Relaxed structures from a DFT study of the aqueous equilibrium [RuOF4(HF)] + HF ⇌ [RuF6(H2O)]

They can include metastable forms and fragments. Learned potentials proposed many of the starting structures.

A dissolved species (6 F, 2 H, 1 O and 1 Ru atoms, triplet), relaxed in B3LYP-D4 in a continuum of water:
10
pbc="F F F"
Ru -0.32 0.428 0.127
F 0.261 -0.435 1.701
F -0.889 1.504 1.561
F 1.302 1.326 0.048
F -0.271 0.185 -1.744
F -1.203 1.911 -0.625
F -1.905 -0.532 0.191
O 0.638 -1.394 -0.348
H 1.318 -1.632 0.319
H 1.069 -1.36 -1.229

A dissolved species (6 F, 2 H, 1 O and 1 Ru atoms, singlet), relaxed in B3LYP-D4 in a continuum of water:
10
pbc="F F F"
Ru 0.233 0.5 -0.207
F 0.874 1.714 -1.429
F -1.375 0.249 -1.164
F -0.858 1.951 0.334
F 0.608 0.795 1.58
F 2.079 0.103 0.005
F 0.541 -0.923 -1.395
O -0.699 -1.079 0.829
H -0.066 -1.741 1.177
H -1.336 -1.568 0.27

A dissolved species (6 F and 1 Ru atoms, singlet), relaxed in B3LYP-D4 in a continuum of water:
7
pbc="F F F"
Ru 0 0 0
F 1.325 0.268 1.236
F -1.326 -0.269 -1.233
F 0.103 1.78 -0.417
F -1.221 0.325 1.324
F -0.102 -1.78 0.413
F 1.222 -0.324 -1.323

A dissolved species (6 F, 2 H, 1 O and 1 Ru atoms, singlet), relaxed in B3LYP-D4 in a continuum of water:
10
pbc="F F F"
Ru -0.546 0.072 -0.213
F 0.595 1.456 -0.777
F -1.257 -1.662 -0.467
F 0.46 -0.625 -1.649
F -1.14 1.601 0.751
F -1.887 0.606 -1.35
F -1.024 -0.542 1.465
O 1.261 -0.493 0.712
H 1.529 0.096 1.447
H 2.009 -0.51 0.081

A dissolved species (6 F and 1 Ru atoms, triplet), relaxed in B3LYP-D4 in a continuum of water:
7
pbc="F F F"
Ru 0 0 0
F -0.417 1.173 1.349
F -0.974 -1.289 0.844
F -1.505 0.539 -0.891
F 1.505 -0.542 0.889
F 0.976 1.29 -0.84
F 0.415 -1.171 -1.351
